Relaxed point defects in Al2Cd15Ca2Si6O32 (P-1)

Each is one defect in a periodic cell, named by the atoms that it adds and removes. Nearby atoms may have rearranged, and its site needn't be the most stable one. Unless it was free, the lattice is the bulk crystal's, which may come from another functional.

One Cd vacancy (Al4Ca4Cd29O64Si12, net moment 2 μB), relaxed in r2SCAN:
113
Lattice="6.5153 -0.321 -8.0735 0.1902 -11.1801 0.1132 -4.1443 -11.4126 -16.0425" pbc="T T T"
O 2.778 -21.256 -22.166
Cd 0.959 -17.235 -22.144
Ca 2.317 -14.13 -21.138
O 0.446 -20.83 -20.955
Si 1.702 -10.457 -20.952
O 0.251 -15.406 -20.854
O 1.296 -12.047 -20.922
Cd -0.874 -11.591 -20.08
O 1.173 -17.677 -19.944
O 2.518 -10.059 -19.601
Si 0.782 -16.131 -19.468
O 2.266 -15.454 -19.199
Cd 0.437 -19.553 -18.955
O -0.188 -10.503 -18.402
O -0.207 -15.982 -18.208
O 3.97 -18.232 -18.016
Cd -2.16 -17.093 -17.937
Cd 1.808 -11.311 -17.933
O 1.536 -19.071 -17.091
Cd 2.543 -14.846 -17.101
Cd -1.847 -10.599 -17.097
Cd -0.698 -14.091 -17.03
O 1.245 -13.139 -16.92
O -3.251 -20.367 -16.759
Si 2.892 -18.248 -16.775
O -2.936 -15.174 -16.54
Al -3.532 -13.495 -16.403
O 2.679 -16.752 -16.167
O -2.14 -12.523 -16.076
O 2.534 -10.51 -16.004
O -2.095 -17.461 -15.801
Al 3.926 -9.538 -15.677
O 3.33 -7.858 -15.54
Si -2.307 -15.965 -15.192
O 3.835 -13.846 -15.209
O -0.851 -9.893 -15.16
Cd 1.092 -8.941 -15.05
Cd 2.241 -12.434 -14.983
Cd -1.959 -19.366 -14.867
O -0.951 -15.142 -14.876
O 4.744 -10.023 -14.177
Cd -1.414 -11.721 -14.147
Cd 2.744 -17.119 -14.031
O -3.385 -15.981 -13.951
O 0.791 -18.231 -13.76
O 0.582 -12.531 -13.679
Cd 0.147 -14.66 -13.013
Ca 4.449 -14.045 -13.007
O 2.41 -9.574 -12.993
O -1.682 -18.759 -12.769
Si 3.858 -10.359 -12.834
O 3.476 -11.952 -12.746
O 2.329 -15.292 -12.64
Si -0.198 -18.082 -12.499
O -2.124 -12.975 -12.479
O -0.589 -16.535 -12.024
Cd 1.268 -11.441 -12.001
O 3.111 -6.406 -11.969
Cd -2.966 -16.946 -11.947
O 4.686 -9.901 -11.506
Si 2.727 -4.891 -11.429
O -0.902 -10.986 -11.159
O 0.143 -7.627 -11.227
O 4.206 -4.203 -11.178
Si -1.308 -12.576 -11.129
O 0.138 -13.382 -11.012
Cd 2.327 -8.276 -11.041
Ca -1.923 -8.903 -10.943
O 1.98 -10.38 -10.305
O 5.823 -7.014 -10.113
O 1.778 -4.819 -10.097
Cd 3.987 -11.203 -9.876
Cd -0.375 -16.977 -9.824
O -2.194 -12.956 -9.801
Cd 4.64 -3.464 -9.177
Cd 1.422 -13.867 -9.123
O 3.316 -7.602 -9.057
Cd 0.323 -10.489 -8.991
O 3.393 -13.032 -8.876
Si 4.818 -6.967 -8.855
O -1.285 -9.088 -8.73
O -0.717 -15.055 -8.407
Al -1.406 -13.397 -8.282
O 4.545 -5.45 -8.234
O 0.008 -12.432 -7.978
Cd 2.269 -5.81 -8.019
O 4.72 -10.369 -7.947
O -0.007 -6.17 -7.804
Al 6.134 -9.404 -7.643
O 5.445 -7.745 -7.519
O 5.823 -2.532 -7.309
Si -0.28 -4.653 -7.183
O 1.336 -9.767 -7.049
O 1.222 -4.018 -6.982
Cd 4.406 -12.311 -6.934
Cd -0.101 -8.156 -6.861
Cd 3.307 -8.933 -6.802
Cd 0.742 -11.597 -6.05
O 2.76 -6.801 -5.942
O -1.285 -4.606 -5.925
O 2.749 -12.42 -5.62
Cd 2.212 -3.344 -4.998
O 0.332 -7.417 -4.86
Si 1.811 -6.729 -4.609
O 0.042 -12.898 -4.419
O 1.427 -5.213 -4.069
Cd -0.989 -5.649 -3.982
O 2.399 -7.508 -3.286
O 1.252 -10.848 -3.18
Si 0.87 -12.44 -3.092
O 2.128 -2.046 -3.046
Ca 0.28 -8.754 -2.918
O -0.206 -1.597 -1.862
